Relaxed crystal structures

CsTlIn2Te4 (C2/c), relaxed in r2SCAN+rVV10:
{"group": "C2/c", "cell": {"a": 12.368, "b": 12.282, "c": 17.732, "beta": 103.68}, "sites": [["Cs", "8f", 0.4494, 0.2779, 0.1004], ["Tl", "8f", 0.2522, 0.0817, 0.3725], ["In", "8f", 0.0908, 0.1621, 0.1563], ["In", "8f", 0.1552, 0.4141, 0.336], ["Te", "4e", 0, 0.0196, 0.25], ["Te", "4e", 0, 0.5542, 0.25], ["Te", "8f", 0.1823, 0.0305, 0.0586], ["Te", "8f", 0.2623, 0.2892, 0.2438], ["Te", "8f", 0.0906, 0.2692, 0.4381]]}

CsIn3Te4 (C2/c), relaxed in r2SCAN+rVV10:
{"group": "C2/c", "cell": {"a": 12.343, "b": 12.308, "c": 17.856, "beta": 104.6}, "sites": [["Cs", "8f", 0.4402, 0.2693, 0.0985], ["In", "8f", 0.2426, 0.0855, 0.3764], ["In", "8f", 0.0926, 0.1552, 0.159], ["In", "8f", 0.1557, 0.41, 0.3368], ["Te", "4e", 0, 0.0122, 0.25], ["Te", "4e", 0, 0.5493, 0.25], ["Te", "8f", 0.1809, 0.029, 0.0589], ["Te", "8f", 0.2655, 0.2778, 0.2518], ["Te", "8f", 0.0886, 0.2646, 0.437]]}

CsIn3Te4 (C2/c), relaxed in HSEsol:
{"group": "C2/c", "cell": {"a": 12.329, "b": 12.295, "c": 17.674, "beta": 104.82}, "sites": [["Cs", "8f", 0.4403, 0.2703, 0.0998], ["In", "8f", 0.2421, 0.0886, 0.3788], ["In", "8f", 0.0922, 0.1558, 0.1593], ["In", "8f", 0.1557, 0.4107, 0.337], ["Te", "4e", 0, 0.014, 0.25], ["Te", "4e", 0, 0.5489, 0.25], ["Te", "8f", 0.1807, 0.0302, 0.0597], ["Te", "8f", 0.264, 0.2782, 0.2523], ["Te", "8f", 0.0883, 0.2655, 0.4369]]}

Cs7Tl6In5 (R3c), relaxed in r2SCAN+rVV10:
{"group": "R3c", "cell": {"a": 10.842, "c": 50.935}, "sites": [["Cs", "18b", 0.3083, 0.4053, 0.0217], ["Cs", "18b", 0.73, 0.6668, 0.9693], ["Cs", "6a", 0, 0, 0.0767], ["Tl", "18b", 0.713, 0.9633, 0.2124], ["Tl", "18b", 0.2616, -0.0219, 0.7756], ["In", "18b", 0.1887, 0.02, 0.2444], ["In", "6a", 0, 0, 0.1929], ["In", "6a", 0, 0, 0.2941]]}

Cs8HgTl4In6 (R3c), relaxed in r2SCAN+rVV10:
{"group": "R3c", "cell": {"a": 10.494, "c": 53.648}, "sites": [["Cs", "18b", 0.2998, 0.3678, 0.024], ["Cs", "18b", 0.7007, 0.6289, 0.9807], ["Cs", "6a", 0, 0, 0.0828], ["Cs", "6a", 0, 0, 0.9211], ["Tl", "18b", 0.7214, 0.9924, 0.222], ["In", "18b", 0.2756, 0.0071, 0.7808], ["In", "18b", 0.1999, -0.0004, 0.2532], ["Hg", "6a", 0, 0, 0.2057], ["Tl", "6a", 0, 0, 0.3037]]}

Cs6Rb2AuTl6In5 (R-3c), relaxed in r2SCAN+rVV10:
{"group": "R-3c", "cell": {"a": 10.387, "c": 53.796}, "sites": [["Cs", "36f", 0.2926, 0.3596, 0.0213], ["Rb", "12c", 0, 0, 0.0745], ["Tl", "36f", 0.7168, 0.9972, 0.2201], ["In", "18e", 0.1949, 0, 0.25], ["In", "12c", 0, 0, 0.2029], ["Au", "6b", 0, 0, 0]]}

Cs8AuTl6In5 (P63/m), relaxed in r2SCAN+rVV10:
{"group": "P6_3/m", "cell": {"a": 10.527, "c": 17.753}, "sites": [["Cs", "12i", 0.2892, 0.3496, 0.065], ["Cs", "2a", 0, 0, 0.25], ["Cs", "2c", "1/3", "2/3", 0.25], ["Tl", "12i", 0.9438, 0.3303, 0.1594], ["In", "6h", 0.4769, 0.3344, 0.25], ["In", "4f", "2/3", "1/3", 0.1065], ["Au", "2b", 0, 0, 0]]}

Cs8AuTl6In5 (R-3c), relaxed in r2SCAN+rVV10:
{"group": "R-3c", "cell": {"a": 10.602, "c": 54.965}, "sites": [["Cs", "36f", 0.2793, 0.3662, 0.0206], ["Cs", "12c", 0, 0, 0.0772], ["Tl", "36f", 0.7335, 0.9954, 0.2207], ["In", "18e", 0.255, 0, 0.25], ["In", "12c", 0, 0, 0.1989], ["Au", "6a", 0, 0, 0.25]]}

Cs8AuTl6In5 (C2/c), relaxed in r2SCAN+rVV10:
{"group": "C2/c", "cell": {"a": 18.287, "b": 10.579, "c": 18.695, "beta": 109.17}, "sites": [["Cs", "8f", 0.0495, 0.3605, 0.9344], ["Cs", "8f", 0.2611, 0.9272, 0.9347], ["Cs", "8f", 0.374, 0.4616, 0.9353], ["Cs", "8f", 0.1741, 0.2487, 0.7752], ["In", "8f", 0.0292, 0.9789, 0.3367], ["Tl", "8f", 0.1692, 0.3914, 0.3409], ["Tl", "8f", 0.8911, 0.3892, 0.3408], ["In", "4e", 0, 0.4395, 0.25], ["In", "8f", 0.9041, 0.1575, 0.2499], ["Tl", "8f", 0.0504, 0.2491, 0.4005], ["Au", "4c", 0.25, 0.25, 0]]}
